Relaxed structures: Fm-3m TiN(100) on Fm-3m SnF3(100)

4 cells of TiN(100) on 1 of SnF3(100), with [01-1] along [011]; the film is strained by +2.6% and +2.6% in the plane and −0.8% along its normal. The learned potential PET-MAD placed the film on the substrate, for up to three pairs of terminations. DFT then relaxed up to 6 Å on each side of the interface, with the rest of the substrate held and the rest of the film rigid, and the same atoms of each slab alone.

The interface (30 F, 24 N, 10 Sn and 24 Ti atoms), relaxed in r2SCAN+rVV10:
88
Lattice="6.1395 0 0 0 6.1395 0 0 0 46.08" pbc="T T F"
F 6.086 0.199 6.863
Sn 3.082 2.627 8.545
F 1.417 4.397 8.483
F 4.707 4.386 8.519
Sn 6.131 5.793 8.692
F 1.4 1.028 9.154
F 4.718 1.019 9.192
F 0.011 5.295 10.614
F 3.069 3.047 10.688
Sn 0 0 12.718
F 1.667 1.667 12.718
F 4.472 1.667 12.718
Sn 3.07 3.07 12.718
F 1.667 4.472 12.718
F 4.472 4.472 12.718
F 3.07 3.07 14.701
F 0 0 15.076
Sn 0 0 17.059
F 1.402 1.402 17.059
F 4.737 1.402 17.059
Sn 3.07 3.07 17.059
F 1.402 4.737 17.059
F 4.737 4.737 17.059
F 0 0 19.042
F 3.07 3.07 19.417
Sn 0 0 21.4
F 1.667 1.667 21.4
F 4.472 1.667 21.4
Sn 3.07 3.07 21.4
F 1.667 4.472 21.4
F 4.472 4.472 21.4
F 3.254 2.943 23.398
F 5.551 0.775 23.606
F 0.911 4.382 24.198
F 2.946 0.348 24.456
Sn 4.309 1.842 24.933
Sn 1.048 5.865 25.485
F 2.433 4.647 26.749
F 2.587 1.549 26.819
F 5.62 4.495 26.802
Ti 2.55 1.528 28.692
Ti 5.581 4.542 28.671
Ti 2.527 4.585 28.686
N 0.988 3.014 28.787
N 4.084 3.025 28.776
N 0.987 6.12 28.77
N 4.09 6.114 28.774
Ti 5.621 1.484 28.864
N 2.538 1.499 30.793
N 5.608 1.496 30.805
Ti 1.027 3.059 30.834
Ti 4.046 3.061 30.835
N 2.536 4.569 30.778
N 5.604 4.566 30.79
Ti 1.026 6.076 30.829
Ti 4.048 6.075 30.831
Ti 2.538 1.498 32.907
Ti 5.607 1.496 32.894
N 1 3.032 32.938
N 4.073 3.032 32.938
Ti 2.535 4.571 32.895
Ti 5.606 4.566 32.909
N 1 6.103 32.936
N 4.074 6.104 32.936
N 2.539 1.498 35.002
N 5.609 1.498 35.002
Ti 1.001 3.033 35.026
Ti 4.07 3.033 35.026
N 2.539 4.567 35.002
N 5.609 4.567 35.002
Ti 1.001 6.103 35.026
Ti 4.07 6.103 35.026
Ti 2.538 1.497 37.091
Ti 5.607 1.497 37.091
N 1.004 3.032 37.111
N 4.074 3.032 37.111
Ti 2.538 4.566 37.091
Ti 5.607 4.566 37.091
N 1.004 6.102 37.111
N 4.074 6.102 37.111
Ti 1.004 3.031 39.068
Ti 4.074 3.031 39.068
Ti 1.004 6.101 39.068
Ti 4.074 6.101 39.068
N 2.542 1.498 39.225
N 5.611 1.498 39.225
N 2.542 4.568 39.225
N 5.611 4.568 39.225

The strained slab of Fm-3m TiN(100) alone (24 N and 24 Ti atoms), relaxed in r2SCAN+rVV10:
48
Lattice="6.1395 0 0 0 6.1395 0 0 0 24" pbc="T T F"
N 1 3.035 6.744
N 4.07 3.035 6.744
N 1 6.105 6.744
N 4.07 6.105 6.744
Ti 2.535 1.5 6.894
Ti 5.605 1.5 6.894
Ti 2.535 4.569 6.894
Ti 5.605 4.569 6.894
N 2.535 1.5 8.851
N 5.605 1.5 8.851
Ti 1 3.035 8.883
Ti 4.07 3.035 8.883
N 2.535 4.57 8.851
N 5.605 4.57 8.851
Ti 1 6.105 8.883
Ti 4.07 6.105 8.883
Ti 2.535 1.5 10.935
Ti 5.605 1.5 10.935
Ti 2.535 4.57 10.935
Ti 5.605 4.57 10.935
N 1 3.035 10.976
N 4.07 3.035 10.976
N 1 6.105 10.976
N 4.07 6.105 10.976
N 2.537 1.5 13.033
N 5.606 1.5 13.033
N 2.537 4.57 13.033
N 5.606 4.57 13.033
Ti 0.999 3.036 13.057
Ti 4.068 3.036 13.057
Ti 0.999 6.106 13.057
Ti 4.068 6.106 13.057
Ti 2.535 1.499 15.123
Ti 5.605 1.499 15.123
N 1.002 3.035 15.143
N 4.072 3.035 15.143
Ti 2.535 4.569 15.123
Ti 5.605 4.569 15.123
N 1.002 6.104 15.143
N 4.072 6.104 15.143
Ti 1.002 3.034 17.099
Ti 4.072 3.034 17.099
Ti 1.002 6.103 17.099
Ti 4.072 6.103 17.099
N 2.539 1.501 17.257
N 5.609 1.501 17.257
N 2.539 4.571 17.257
N 5.609 4.571 17.257
